Relaxed structures: Pa-3 ZnSe2(100) on Pa-3 MgSe2(100)

1 cell of ZnSe2(100) on 1 of MgSe2(100), with [010] along [010]; the film is strained by +2.6% and +2.6% in the plane and −2.3% along its normal. The learned potential PET-MAD placed the film on the substrate, for up to three pairs of terminations. DFT then relaxed up to 6 Å on each side of the interface, with the rest of the substrate held and the rest of the film rigid, and the same atoms of each slab alone.

The interface (12 Mg, 56 Se and 16 Zn atoms), relaxed in r2SCAN+rVV10:
84
Lattice="6.4411 0 0 0 6.4411 0 0 0 56" pbc="T T F"
Se 5.731 0.814 6.94
Se 3.928 4.031 6.936
Mg 3.337 0.027 7.867
Mg 6.322 3.251 7.867
Se 2.534 2.607 8.258
Se 0.686 5.831 8.261
Se 5.732 2.509 10.291
Se 3.929 5.727 10.293
Mg 3.185 3.2 10.884
Mg 0.034 6.424 10.887
Se 2.534 0.686 11.612
Se 0.686 3.907 11.612
Se 5.755 0.686 13.46
Se 3.907 3.907 13.46
Mg 3.22 0 14.146
Mg 0 3.22 14.146
Se 2.534 2.534 14.832
Se 0.686 5.755 14.832
Se 5.755 2.534 16.68
Se 3.907 5.755 16.68
Mg 0 0 17.366
Mg 3.22 3.22 17.366
Se 2.534 0.686 18.053
Se 0.686 3.907 18.053
Se 5.753 0.681 19.892
Se 3.907 3.902 19.893
Mg 6.44 3.217 20.578
Mg 3.221 6.437 20.578
Se 2.529 2.528 21.257
Se 0.69 5.748 21.257
Se 5.759 2.522 23.091
Se 3.901 5.743 23.091
Mg 3.224 3.205 23.783
Mg 6.436 6.425 23.783
Se 2.544 0.662 24.487
Se 0.675 3.882 24.488
Se 5.733 0.706 26.258
Se 3.928 3.926 26.257
Zn 3.244 0.012 26.921
Zn 6.419 3.235 26.922
Se 2.524 2.538 27.569
Se 0.697 5.759 27.569
Se 5.751 2.531 29.295
Se 3.913 5.752 29.296
Zn 3.219 3.21 29.96
Zn 0.005 6.427 29.964
Se 2.525 0.683 30.637
Se 0.695 3.907 30.635
Se 5.76 0.694 32.336
Se 3.91 3.903 32.335
Zn 6.44 3.219 33.015
Zn 3.213 6.437 33.012
Se 2.524 2.539 33.691
Se 0.675 5.748 33.697
Se 5.739 2.545 35.406
Se 3.893 5.752 35.403
Zn 6.437 0.011 36.083
Zn 3.207 3.229 36.081
Se 2.537 0.699 36.764
Se 0.684 3.908 36.762
Se 5.76 0.694 38.475
Se 3.91 3.903 38.473
Zn 3.213 6.437 39.15
Zn 6.44 3.219 39.153
Se 2.524 2.539 39.829
Se 0.675 5.748 39.835
Se 5.739 2.545 41.544
Se 3.893 5.752 41.541
Zn 6.437 0.011 42.222
Zn 3.207 3.229 42.22
Se 2.537 0.699 42.902
Se 0.684 3.908 42.9
Se 5.738 0.696 44.594
Se 3.919 3.922 44.592
Zn 3.281 6.404 45.348
Zn 6.373 3.184 45.351
Se 2.505 2.511 45.86
Se 0.706 5.727 45.868
Se 5.743 2.61 47.827
Se 3.907 5.835 47.828
Zn 0.287 0.107 48.138
Zn 2.921 3.332 48.133
Se 2.501 0.864 49.087
Se 0.705 4.076 49.09

The strained slab of Pa-3 ZnSe2(100) alone (32 Se and 16 Zn atoms), relaxed in r2SCAN+rVV10:
48
Lattice="6.4411 0 0 0 6.4411 0 0 0 36" pbc="T T F"
Se 5.773 0.867 6.495
Se 3.887 4.087 6.494
Zn 3.597 0.154 7.486
Zn 6.064 3.38 7.487
Se 2.54 2.598 7.797
Se 0.678 5.818 7.798
Se 5.719 2.522 9.747
Se 3.944 5.743 9.748
Zn 3.166 3.167 10.271
Zn 0.057 6.384 10.275
Se 2.505 0.691 11.019
Se 0.713 3.913 11.018
Se 5.758 0.694 12.718
Se 3.907 3.903 12.717
Zn 6.437 3.218 13.396
Zn 3.211 6.436 13.393
Se 2.522 2.539 14.073
Se 0.673 5.748 14.079
Se 5.736 2.545 15.787
Se 3.89 5.752 15.784
Zn 6.435 0.011 16.465
Zn 3.205 3.228 16.463
Se 2.534 0.699 17.145
Se 0.682 3.908 17.143
Se 5.758 0.694 18.856
Se 3.907 3.903 18.855
Zn 6.437 3.218 19.535
Zn 3.211 6.436 19.531
Se 2.522 2.539 20.211
Se 0.673 5.748 20.217
Se 5.736 2.545 21.926
Se 3.89 5.752 21.923
Zn 6.435 0.011 22.603
Zn 3.205 3.228 22.601
Se 2.534 0.699 23.283
Se 0.682 3.908 23.282
Se 5.736 0.695 24.975
Se 3.917 3.922 24.973
Zn 6.371 3.184 25.732
Zn 3.279 6.403 25.73
Se 2.503 2.511 26.242
Se 0.704 5.727 26.25
Se 5.741 2.61 28.208
Se 3.904 5.834 28.21
Zn 0.285 0.107 28.519
Zn 2.919 3.332 28.514
Se 2.498 0.864 29.469
Se 0.703 4.076 29.472
